Relaxed structures from a DFT study of Zn substituting for Al at the Σ3 (112)[1-10] symmetric tilt grain boundary in CsCl-type NiAl

They can include metastable forms and reference structures, such as a clean host or a free molecule. Learned potentials proposed many of the starting structures, and made any amorphous part.

A slab (Al87Ni88Zn), relaxed in r2SCAN with the first 24 atoms held:
176
Lattice="8.0999 4.9602 0 -8.0999 4.9602 0 0 0 37.57" pbc="T T F"
Al -3.037 2.486 18.064
Al 1.013 2.486 18.064
Ni -7.087 4.933 18.107
Ni -3.037 4.933 18.107
Ni 1.013 4.933 18.107
Ni 5.063 4.933 18.107
Al -3.037 7.446 18.064
Al 1.013 7.446 18.064
Al -1.012 0.849 19.371
Ni -5.062 3.335 19.375
Ni -1.012 3.335 19.375
Ni 3.038 3.335 19.375
Al -5.062 5.809 19.371
Al -1.012 5.809 19.371
Al 3.038 5.809 19.371
Ni -1.012 8.295 19.375
Ni -7.087 4.955 20.629
Ni -3.037 4.955 20.629
Ni 1.013 4.955 20.629
Ni 5.063 4.955 20.629
Al -3.037 2.508 20.678
Al 1.013 2.507 20.678
Al -3.037 7.468 20.678
Al 1.013 7.468 20.678
Al -3.039 4.105 6.504
Al 1.011 4.105 6.504
Al 5.061 4.105 6.504
Al 1.011 9.065 6.504
Ni 1.011 1.576 6.653
Ni -3.039 6.536 6.653
Ni 1.011 6.536 6.653
Ni 5.061 6.536 6.652
Al -1.013 2.481 7.502
Al 3.037 2.481 7.502
Al -1.013 7.441 7.502
Al 3.037 7.441 7.502
Ni -5.064 4.983 7.605
Ni -1.014 4.983 7.605
Ni 3.036 4.983 7.605
Ni 7.086 4.983 7.605
Al 1.012 0.808 8.841
Ni -3.038 3.288 8.806
Ni 1.012 3.288 8.806
Ni 5.062 3.288 8.805
Al -3.038 5.768 8.841
Al 1.012 5.768 8.841
Al 5.062 5.768 8.841
Ni 1.012 8.248 8.806
Ni -1.012 1.684 9.946
Al -5.063 4.147 9.936
Al -1.013 4.147 9.936
Al 3.037 4.147 9.936
Ni -5.062 6.644 9.946
Ni -1.012 6.644 9.946
Ni 3.038 6.644 9.947
Al -1.013 9.108 9.936
Al -3.037 2.473 11.136
Al 1.013 2.473 11.136
Ni -7.087 4.944 11.145
Ni -3.037 4.944 11.145
Ni 1.013 4.944 11.145
Ni 5.063 4.944 11.145
Al -3.037 7.433 11.136
Al 1.013 7.433 11.136
Al -1.012 0.83 12.292
Ni -5.062 3.304 12.279
Ni -1.012 3.304 12.279
Ni 3.038 3.304 12.279
Al -5.062 5.79 12.292
Al -1.012 5.79 12.292
Al 3.038 5.79 12.292
Ni -1.012 8.264 12.279
Ni 1.013 1.666 13.481
Al -3.037 4.141 13.466
Al 1.013 4.14 13.466
Al 5.063 4.14 13.466
Ni -3.037 6.626 13.481
Ni 1.013 6.626 13.481
Ni 5.063 6.626 13.481
Al 1.013 9.101 13.466
Al -1.012 2.484 14.645
Al 3.038 2.484 14.645
Ni -5.062 4.968 14.628
Ni -1.012 4.969 14.628
Ni 3.038 4.968 14.628
Ni 7.088 4.968 14.628
Al -1.012 7.445 14.645
Al 3.038 7.444 14.645
Al 1.013 0.831 15.806
Ni -3.037 3.327 15.789
Ni 1.014 3.327 15.789
Ni 5.063 3.327 15.789
Al -3.037 5.791 15.806
Al 1.013 5.791 15.806
Al 5.063 5.791 15.806
Ni 1.014 8.287 15.789
Ni -1.012 1.651 17.018
Al -5.062 4.141 16.985
Al -1.012 4.141 16.985
Al 3.038 4.141 16.985
Ni -5.062 6.611 17.018
Ni -1.012 6.612 17.018
Ni 3.038 6.611 17.018
Al -1.012 9.101 16.985
Ni -1.012 1.669 21.721
Ni -5.061 6.629 21.723
Ni -1.012 6.629 21.723
Ni 3.038 6.629 21.723
Al -5.062 4.16 21.757
Al -1.012 4.161 21.757
Al 3.038 4.16 21.757
Al -1.012 9.12 21.756
Al 1.014 0.85 22.932
Al -3.036 5.811 22.933
Al 1.013 5.811 22.933
Al 5.063 5.811 22.932
Ni -3.037 3.347 22.956
Ni 1.014 3.347 22.956
Ni 5.065 3.348 22.957
Ni 1.013 8.307 22.957
Al -1.012 2.503 24.087
Al 3.039 2.504 24.089
Ni -5.062 4.99 24.106
Ni -1.012 4.99 24.107
Ni 3.039 4.99 24.106
Ni 7.088 4.99 24.102
Al -1.012 7.464 24.091
Al 3.037 7.464 24.089
Ni 1.014 1.689 25.268
Al -3.037 4.17 25.287
Al 1.014 4.17 25.286
Al 5.065 4.169 25.287
Ni -3.036 6.65 25.272
Ni 1.012 6.65 25.272
Ni 5.063 6.65 25.268
Al 1.012 9.129 25.287
Al -1.012 0.847 26.429
Ni -5.062 3.315 26.43
Ni -1.012 3.312 26.424
Ni 3.039 3.316 26.429
Al -5.062 5.81 26.433
Al -1.012 5.809 26.436
Al 3.038 5.81 26.433
Ni -1.012 8.271 26.438
Al -3.039 2.521 27.63
Al 1.015 2.521 27.63
Ni -7.087 5.02 27.626
Ni -3.038 5.02 27.629
Ni 1.014 5.02 27.628
Ni 5.064 5.019 27.627
Al -3.038 7.481 27.634
Al 1.014 7.481 27.634
Al -5.063 4.145 28.732
Al -1.012 4.139 28.716
Al 3.038 4.145 28.732
Al -1.012 9.107 28.732
Ni -1.012 1.669 28.752
Ni -5.063 6.624 28.761
Ni -1.012 6.615 28.764
Ni 3.038 6.625 28.762
Ni -3.039 3.356 29.964
Ni 1.013 3.355 29.964
Ni 5.047 3.367 29.954
Ni 1.026 8.326 29.955
Al 1.018 0.857 30.067
Al -3.032 5.822 30.069
Al 1.007 5.821 30.069
Al 5.057 5.818 30.067
Ni -5.056 4.918 30.92
Ni -1.013 4.867 30.895
Ni 3.032 4.918 30.92
Ni 7.087 4.93 30.909
Al -1.013 2.467 31.058
Al 3.04 2.487 31.066
Zn -1.014 7.439 31.058
Al 3.034 7.447 31.065

A slab (Al87Ni88Zn), relaxed in r2SCAN with the first 24 atoms held:
176
Lattice="8.0999 4.9602 0 -8.0999 4.9602 0 0 0 37.57" pbc="T T F"
Al -3.037 2.486 18.064
Al 1.013 2.486 18.064
Ni -7.087 4.933 18.107
Ni -3.037 4.933 18.107
Ni 1.013 4.933 18.107
Ni 5.063 4.933 18.107
Al -3.037 7.446 18.064
Al 1.013 7.446 18.064
Al -1.012 0.849 19.371
Ni -5.062 3.335 19.375
Ni -1.012 3.335 19.375
Ni 3.038 3.335 19.375
Al -5.062 5.809 19.371
Al -1.012 5.809 19.371
Al 3.038 5.809 19.371
Ni -1.012 8.295 19.375
Ni -7.087 4.955 20.629
Ni -3.037 4.955 20.629
Ni 1.013 4.955 20.629
Ni 5.063 4.955 20.629
Al -3.037 2.508 20.678
Al 1.013 2.507 20.678
Al -3.037 7.468 20.678
Al 1.013 7.468 20.678
Al -3.058 4.097 6.524
Al 1.01 4.102 6.502
Al 5.061 4.101 6.502
Al 1.03 9.057 6.523
Ni 1.013 1.574 6.654
Ni -3.041 6.534 6.654
Ni 1.002 6.518 6.656
Ni 5.071 6.518 6.656
Al -1.014 2.474 7.5
Al 3.036 2.494 7.503
Al -1.013 7.434 7.5
Zn 3.037 7.472 7.471
Ni -5.064 5.022 7.603
Ni -1.018 4.976 7.605
Ni 3.036 4.982 7.604
Ni 7.089 4.976 7.604
Al 1.01 0.808 8.843
Ni -3.023 3.283 8.813
Ni 1.008 3.287 8.808
Ni 5.066 3.287 8.808
Al -3.036 5.768 8.843
Al 1.014 5.769 8.84
Al 5.06 5.769 8.841
Ni 0.997 8.243 8.813
Ni -1.013 1.683 9.948
Al -5.063 4.144 9.924
Al -1.014 4.146 9.937
Al 3.037 4.147 9.933
Ni -5.063 6.644 9.945
Ni -1.013 6.644 9.948
Al -1.012 9.106 9.937
Ni 3.037 6.64 9.957
Al -3.037 2.474 11.138
Al 1.013 2.474 11.137
Ni -7.086 4.944 11.144
Ni -3.039 4.944 11.144
Ni 1.013 4.945 11.144
Ni 5.064 4.945 11.144
Al -3.038 7.434 11.137
Al 1.012 7.434 11.138
Al -1.011 0.83 12.293
Ni -5.062 3.306 12.278
Ni -1.012 3.304 12.283
Ni 3.038 3.305 12.279
Al -5.062 5.791 12.29
Al -1.013 5.79 12.293
Al 3.038 5.792 12.29
Ni -1.013 8.264 12.282
Ni 1.014 1.666 13.482
Al -3.037 4.14 13.465
Al 1.013 4.141 13.466
Al 5.063 4.14 13.466
Ni -3.038 6.626 13.481
Ni 1.013 6.625 13.481
Ni 5.063 6.625 13.481
Al 1.013 9.101 13.465
Al -1.012 2.484 14.646
Al 3.038 2.485 14.645
Ni -5.062 4.969 14.627
Ni -1.012 4.968 14.629
Ni 3.038 4.969 14.627
Ni 7.088 4.968 14.629
Al -1.012 7.444 14.645
Al 3.038 7.445 14.644
Al 1.013 0.831 15.807
Ni -3.037 3.327 15.789
Ni 1.014 3.327 15.789
Ni 5.063 3.327 15.789
Al -3.037 5.791 15.807
Al 1.013 5.791 15.806
Al 5.063 5.791 15.807
Ni 1.014 8.287 15.789
Ni -1.012 1.651 17.018
Al -5.062 4.141 16.985
Al -1.012 4.141 16.985
Al 3.038 4.141 16.985
Ni -5.062 6.612 17.018
Ni -1.012 6.611 17.018
Ni 3.038 6.611 17.017
Al -1.012 9.101 16.985
Ni -1.012 1.669 21.723
Ni -5.062 6.629 21.723
Ni -1.012 6.629 21.723
Ni 3.038 6.629 21.723
Al -5.062 4.16 21.757
Al -1.012 4.16 21.757
Al 3.038 4.16 21.757
Al -1.012 9.12 21.757
Al 1.013 0.85 22.933
Al -3.037 5.81 22.933
Al 1.013 5.81 22.933
Al 5.063 5.81 22.933
Ni -3.037 3.347 22.957
Ni 1.013 3.347 22.957
Ni 5.063 3.347 22.957
Ni 1.013 8.307 22.957
Al -1.012 2.504 24.09
Al 3.038 2.504 24.089
Ni -5.061 4.99 24.106
Ni -1.011 4.99 24.106
Ni 3.038 4.99 24.106
Ni 7.088 4.99 24.106
Al -1.012 7.464 24.09
Al 3.038 7.464 24.09
Ni 1.013 1.689 25.272
Al -3.037 4.169 25.286
Al 1.013 4.169 25.286
Al 5.063 4.169 25.286
Ni -3.037 6.65 25.272
Ni 1.013 6.65 25.272
Ni 5.063 6.65 25.272
Al 1.013 9.129 25.286
Al -1.012 0.849 26.433
Ni -5.062 3.314 26.43
Ni -1.012 3.314 26.43
Ni 3.038 3.314 26.43
Al -5.062 5.809 26.433
Al -1.012 5.809 26.433
Al 3.038 5.809 26.433
Ni -1.012 8.274 26.43
Al -3.037 2.522 27.633
Al 1.013 2.522 27.633
Ni -7.087 5.02 27.626
Ni -3.037 5.02 27.626
Ni 1.013 5.02 27.626
Ni 5.063 5.02 27.626
Al -3.037 7.482 27.633
Al 1.013 7.482 27.633
Al -5.062 4.146 28.729
Al -1.012 4.146 28.729
Al 3.038 4.146 28.729
Al -1.012 9.106 28.729
Ni -1.012 1.667 28.763
Ni -5.062 6.627 28.763
Ni -1.012 6.627 28.763
Ni 3.038 6.627 28.763
Ni -3.038 3.36 29.966
Ni 1.012 3.36 29.966
Ni 5.062 3.36 29.966
Ni 1.012 8.32 29.966
Al 1.013 0.859 30.067
Al -3.037 5.819 30.067
Al 1.013 5.819 30.067
Al 5.062 5.819 30.067
Ni -5.063 4.915 30.916
Ni -1.013 4.915 30.916
Ni 3.037 4.915 30.916
Ni 7.087 4.915 30.916
Al -1.013 2.484 31.066
Al 3.037 2.484 31.066
Al -1.013 7.444 31.066
Al 3.037 7.444 31.066

A slab (Al87Ni88Zn), relaxed in r2SCAN with the first 24 atoms held:
176
Lattice="8.0999 4.9602 0 -8.0999 4.9602 0 0 0 37.57" pbc="T T F"
Al -3.037 2.486 18.064
Al 1.013 2.486 18.064
Ni -7.087 4.933 18.107
Ni -3.037 4.933 18.107
Ni 1.013 4.933 18.107
Ni 5.063 4.933 18.107
Al -3.037 7.446 18.064
Al 1.013 7.446 18.064
Al -1.012 0.849 19.371
Ni -5.062 3.335 19.375
Ni -1.012 3.335 19.375
Ni 3.038 3.335 19.375
Al -5.062 5.809 19.371
Al -1.012 5.809 19.371
Al 3.038 5.809 19.371
Ni -1.012 8.295 19.375
Ni -7.087 4.955 20.629
Ni -3.037 4.955 20.629
Ni 1.013 4.955 20.629
Ni 5.063 4.955 20.629
Al -3.037 2.508 20.678
Al 1.013 2.507 20.678
Al -3.037 7.468 20.678
Al 1.013 7.468 20.678
Al -3.039 4.104 6.503
Al 1.011 4.104 6.503
Al 5.061 4.104 6.503
Al 1.011 9.064 6.503
Ni 1.011 1.575 6.651
Ni -3.039 6.535 6.651
Ni 1.011 6.535 6.651
Ni 5.061 6.535 6.651
Al -1.013 2.48 7.501
Al 3.037 2.48 7.501
Al -1.014 7.44 7.501
Al 3.037 7.44 7.501
Ni -5.064 4.982 7.604
Ni -1.014 4.982 7.604
Ni 3.036 4.982 7.604
Ni 7.086 4.982 7.604
Al 1.012 0.807 8.84
Ni -3.038 3.287 8.805
Ni 1.012 3.287 8.805
Ni 5.062 3.287 8.805
Al -3.038 5.768 8.84
Al 1.012 5.768 8.84
Al 5.062 5.768 8.84
Ni 1.012 8.248 8.805
Ni -1.012 1.683 9.946
Al -5.063 4.147 9.935
Al -1.013 4.147 9.935
Al 3.037 4.146 9.935
Ni -5.062 6.643 9.946
Ni -1.012 6.643 9.946
Ni 3.038 6.643 9.946
Al -1.013 9.107 9.935
Al -3.037 2.472 11.135
Al 1.012 2.472 11.135
Ni -7.087 4.943 11.144
Ni -3.037 4.943 11.144
Ni 1.013 4.943 11.144
Ni 5.063 4.943 11.144
Al -3.038 7.433 11.135
Al 1.013 7.433 11.135
Al -1.012 0.83 12.292
Ni -5.062 3.303 12.279
Ni -1.012 3.303 12.279
Ni 3.038 3.303 12.279
Al -5.062 5.79 12.292
Al -1.012 5.79 12.292
Al 3.038 5.79 12.292
Ni -1.012 8.263 12.279
Ni 1.013 1.665 13.481
Al -3.037 4.14 13.465
Al 1.013 4.14 13.465
Al 5.063 4.14 13.465
Ni -3.037 6.625 13.48
Ni 1.013 6.625 13.48
Ni 5.063 6.625 13.481
Al 1.013 9.1 13.465
Al -1.012 2.484 14.644
Al 3.038 2.484 14.644
Ni -5.062 4.968 14.628
Ni -1.012 4.968 14.628
Ni 3.038 4.968 14.628
Ni 7.088 4.968 14.628
Al -1.012 7.444 14.644
Al 3.038 7.444 14.644
Al 1.013 0.831 15.806
Ni -3.037 3.327 15.789
Ni 1.013 3.327 15.789
Ni 5.063 3.327 15.789
Al -3.037 5.791 15.806
Al 1.013 5.791 15.806
Al 5.063 5.791 15.806
Ni 1.014 8.287 15.789
Ni -1.012 1.651 17.018
Al -5.062 4.141 16.985
Al -1.012 4.141 16.985
Al 3.038 4.141 16.985
Ni -5.062 6.611 17.018
Ni -1.012 6.611 17.018
Ni 3.038 6.611 17.018
Al -1.012 9.101 16.985
Ni -1.012 1.667 21.724
Ni -5.061 6.63 21.724
Ni -1.012 6.628 21.72
Ni 3.038 6.63 21.724
Al -5.061 4.161 21.758
Al -1.012 4.158 21.757
Al 3.037 4.161 21.758
Al -1.012 9.12 21.756
Al 1.014 0.85 22.934
Al -3.036 5.81 22.933
Al 1.013 5.81 22.933
Al 5.062 5.811 22.934
Ni -3.036 3.346 22.958
Ni 1.013 3.346 22.958
Ni 5.062 3.347 22.955
Ni 1.015 8.307 22.955
Al -1.012 2.5 24.092
Al 3.038 2.506 24.092
Ni -5.059 4.993 24.108
Ni -1.012 4.985 24.104
Ni 3.036 4.993 24.108
Ni 7.088 4.988 24.105
Al -1.012 7.459 24.08
Al 3.038 7.466 24.092
Ni 1.012 1.69 25.275
Al -3.036 4.169 25.289
Al 1.012 4.169 25.289
Al 5.061 4.171 25.285
Ni -3.034 6.651 25.272
Ni 1.01 6.651 25.272
Ni 5.064 6.651 25.275
Al 1.015 9.132 25.285
Al -1.012 0.838 26.441
Ni -5.065 3.32 26.434
Ni -1.012 3.305 26.432
Ni 3.04 3.32 26.434
Al -5.058 5.815 26.434
Al -1.012 5.803 26.431
Al 3.034 5.815 26.434
Ni -1.012 8.258 26.385
Al -3.039 2.526 27.635
Al 1.013 2.526 27.635
Ni -7.064 5.033 27.618
Ni -3.034 5.026 27.631
Ni 1.01 5.026 27.631
Ni 5.04 5.033 27.618
Al -3.026 7.493 27.637
Al 1.001 7.493 27.637
Al -5.06 4.15 28.732
Al -1.013 4.139 28.73
Al 3.035 4.15 28.732
Zn -1.013 9.089 28.684
Ni -1.013 1.673 28.768
Ni -5.058 6.633 28.762
Ni -1.013 6.598 28.766
Ni 3.032 6.633 28.762
Ni -3.04 3.362 29.97
Ni 1.012 3.361 29.97
Ni 5.055 3.364 29.974
Ni 1.017 8.324 29.974
Al 1.017 0.861 30.061
Al -3.038 5.821 30.069
Al 1.012 5.822 30.069
Al 5.057 5.821 30.061
Ni -5.061 4.922 30.92
Ni -1.013 4.911 30.916
Ni 3.035 4.922 30.92
Ni 7.087 4.932 30.897
Al -1.014 7.457 31.046
Al -1.014 2.478 31.069
Al 3.044 2.49 31.066
Al 3.029 7.45 31.066
